Relaxed crystal structures

In4AsP3 (P-43m), relaxed in HSE06+D3:
{"group": "P-43m", "cell": {"a": 5.877}, "sites": [["In", "4e", 0.254, 0.254, 0.254], ["As", "1a", 0, 0, 0], ["P", "3c", 0, 0.5, 0.5]]}

InO(OH) (Pmn21), relaxed in HSE06+D3:
{"group": "Pmn2_1", "cell": {"a": 3.267, "b": 4.57, "c": 5.256}, "sites": [["In", "2a", 0, 0.2266, 0], ["O", "2a", 0, 0.4832, 0.3632], ["O", "2a", 0, 0.0221, 0.6383], ["H", "2a", 0, 0.3047, 0.4782]]}

InNHF (Pmn21), relaxed in HSE06+D3:
{"group": "Pmn2_1", "cell": {"a": 3.533, "b": 4.651, "c": 5.415}, "sites": [["In", "2a", 0, 0.3206, 0], ["N", "2a", 0, 0.4818, 0.3661], ["F", "2a", 0, -0.0065, 0.7153], ["H", "2a", 0, 0.2985, 0.4694]]}

InNHF (P21), relaxed in HSE06+D3:
{"group": "P2_1", "cell": {"a": 4.866, "b": 5.455, "c": 3.589, "beta": 99.36}, "sites": [["In", "2a", 0.328, 0, 0.6856], ["N", "2a", 0.4935, 0.3667, 0.7742], ["F", "2a", 0.016, 0.7021, 0.6472], ["H", "2a", 0.3135, 0.4667, 0.7372]]}

InNHCl (Pmn21), relaxed in HSE06+D3:
{"group": "Pmn2_1", "cell": {"a": 3.46, "b": 5.903, "c": 5.647}, "sites": [["In", "2a", 0.5, 0.3681, 0], ["N", "2a", 0, 0.3875, 0.2234], ["Cl", "2a", 0, 0.1192, 0.7475], ["H", "2a", 0, 0.2357, 0.3097]]}

InNHCl (P-3m1), relaxed in HSE06+D3:
{"group": "P-3m1", "cell": {"a": 3.507, "c": 10.913}, "sites": [["In", "2c", 0, 0, 0.2036], ["N", "2d", "1/3", "2/3", 0.1314], ["H", "2d", "1/3", "2/3", 0.0382], ["Cl", "2d", "2/3", "1/3", 0.3632]]}

InNHBr (Pmn21), relaxed in HSE06+D3:
{"group": "Pmn2_1", "cell": {"a": 3.518, "b": 6.163, "c": 5.801}, "sites": [["In", "2a", 0.5, 0.3893, 0], ["N", "2a", 0, 0.3916, 0.2156], ["Br", "2a", 0, 0.1275, 0.7389], ["H", "2a", 0, 0.2402, 0.2871]]}

InNHCl (Pm), relaxed in HSE06+D3:
{"group": "Pm", "cell": {"a": 6.03, "b": 3.496, "c": 17.757, "beta": 96.52}, "sites": [["In", "1b", 0.987, 0.5, 0.4611], ["N", "1a", 0.1834, 0, 0.4407], ["Cl", "1a", 0.6857, 0, 0.3761], ["H", "1a", 0.2079, 0, 0.3848], ["In", "1a", 0.5024, 0, 0.5073], ["N", "1b", 0.7124, 0.5, 0.5277], ["Cl", "1b", 0.2579, 0.5, 0.5922], ["H", "1b", 0.7744, 0.5, 0.5836], ["H", "1a", 0.9636, 0, 0.2711], ["H", "1b", 0.478, 0.5, 0.2703], ["N", "1a", 0.9543, 0, 0.2137], ["N", "1b", 0.4533, 0.5, 0.2128], ["In", "1a", 0.6044, 0, 0.1682], ["In", "1b", 0.1052, 0.5, 0.1685], ["Cl", "1a", 0.2379, 0, 0.0692], ["Cl", "1b", 0.74, 0.5, 0.0693], ["H", "1b", 0.6057, 0.5, 0.6972], ["H", "1a", 0.1209, 0, 0.698], ["N", "1b", 0.6349, 0.5, 0.7547], ["N", "1a", 0.1346, 0, 0.7555], ["In", "1b", 0.3154, 0.5, 0.8001], ["In", "1a", 0.816, 0, 0.7998], ["Cl", "1b", 0.0152, 0.5, 0.8991], ["Cl", "1a", 0.5172, 0, 0.8991]]}

InNHF (P-3m1), relaxed in HSE06+D3:
{"group": "P-3m1", "cell": {"a": 3.42, "c": 9.134}, "sites": [["In", "2c", 0, 0, 0.2472], ["N", "2d", "1/3", "2/3", 0.1595], ["H", "2d", "1/3", "2/3", 0.0485], ["F", "2d", "2/3", "1/3", 0.3805]]}

In2N2HCl (P-3m1), relaxed in HSE06+D3:
{"group": "P-3m1", "cell": {"a": 3.495, "c": 16.669}, "sites": [["H", "2d", "1/3", "2/3", 0.0244], ["N", "2d", "1/3", "2/3", 0.0853], ["In", "2c", 0, 0, 0.1317], ["N", "2c", 0, 0, 0.2554], ["In", "2d", "1/3", "2/3", 0.3064], ["Cl", "2d", "2/3", "1/3", 0.4108]]}

In3AlN4H2Cl2 (P21/m), relaxed in HSE06+D3:
{"group": "P2_1/m", "cell": {"a": 5.902, "b": 3.391, "c": 16.547, "beta": 89.72}, "sites": [["H", "2e", 0.1174, 0.25, 0.0323], ["H", "2e", 0.5533, 0.75, 0.0254], ["N", "2e", 0.1124, 0.25, 0.0939], ["N", "2e", 0.5541, 0.75, 0.0868], ["In", "2e", 0.7497, 0.25, 0.1298], ["Al", "2e", 0.2543, 0.75, 0.1335], ["N", "2e", 0.751, 0.25, 0.2528], ["N", "2e", 0.2538, 0.75, 0.2427], ["In", "2e", 0.0877, 0.25, 0.3002], ["In", "2e", 0.5812, 0.75, 0.3043], ["Cl", "2e", 0.4126, 0.25, 0.4098], ["Cl", "2e", 0.9214, 0.75, 0.4089]]}

In2O(NH)(OH)Cl (P21), relaxed in HSE06+D3:
{"group": "P2_1", "cell": {"a": 10.71, "b": 5.275, "c": 3.573, "beta": 96.58}, "sites": [["In", "2a", 0.1514, -0.0086, 0.6208], ["In", "2a", 0.3268, 0.5, 0.2072], ["N", "2a", 0.2456, 0.3517, 0.6819], ["H", "2a", 0.1656, 0.4583, 0.642], ["O", "2a", 0.21, 0.8252, 0.1494], ["O", "2a", -0.0036, 0.7224, 0.6934], ["H", "2a", 1.0372, 0.6369, 0.9124], ["Cl", "2a", 0.4542, 0.8072, 0.7352]]}
